Relaxed structures: Fm-3m Au(100) on Pmmn Cu3Sn(001)

8 cells of Au(100) on 3 of Cu3Sn(001), with [001] along [100]; the film is strained by +4.1% and −0.4% in the plane and −3.3% along its normal. The learned potential PET-MAD placed the film on the substrate, for up to three pairs of terminations. DFT then relaxed up to 6 Å on each side of the interface, with the rest of the substrate held and the rest of the film rigid, and the same atoms of each slab alone.

The strained slab of Fm-3m Au(100) alone (Au48), relaxed in r2SCAN+rVV10:
48
Lattice="4.282 0 0 0 16.3784 0 0 0 23.04" pbc="T T F"
Au 1.275 0.641 6.552
Au 3.417 2.686 6.552
Au 1.278 4.733 6.552
Au 3.417 6.782 6.552
Au 1.276 8.829 6.552
Au 3.419 10.876 6.552
Au 1.276 12.924 6.551
Au 3.414 14.971 6.551
Au 3.414 0.639 8.512
Au 1.274 2.687 8.512
Au 3.417 4.734 8.511
Au 1.275 6.781 8.511
Au 3.416 8.829 8.512
Au 1.277 10.877 8.511
Au 3.416 12.924 8.511
Au 1.273 14.971 8.511
Au 1.273 0.64 10.51
Au 3.415 2.688 10.51
Au 1.275 4.735 10.51
Au 3.416 6.782 10.51
Au 1.275 8.829 10.509
Au 3.417 10.877 10.509
Au 1.275 12.924 10.51
Au 3.415 14.971 10.51
Au 3.416 0.64 12.518
Au 1.275 2.687 12.518
Au 3.416 4.735 12.518
Au 1.275 6.782 12.518
Au 3.416 8.829 12.518
Au 1.275 10.877 12.518
Au 3.416 12.924 12.518
Au 1.275 14.971 12.518
Au 1.269 0.635 14.527
Au 3.41 2.682 14.527
Au 1.269 4.729 14.527
Au 3.41 6.777 14.527
Au 1.269 8.824 14.527
Au 3.41 10.871 14.527
Au 1.269 12.919 14.527
Au 3.41 14.966 14.527
Au 3.412 0.635 16.495
Au 1.271 2.682 16.495
Au 3.412 4.729 16.495
Au 1.271 6.777 16.495
Au 3.412 8.824 16.495
Au 1.271 10.871 16.495
Au 3.412 12.919 16.495
Au 1.271 14.966 16.495
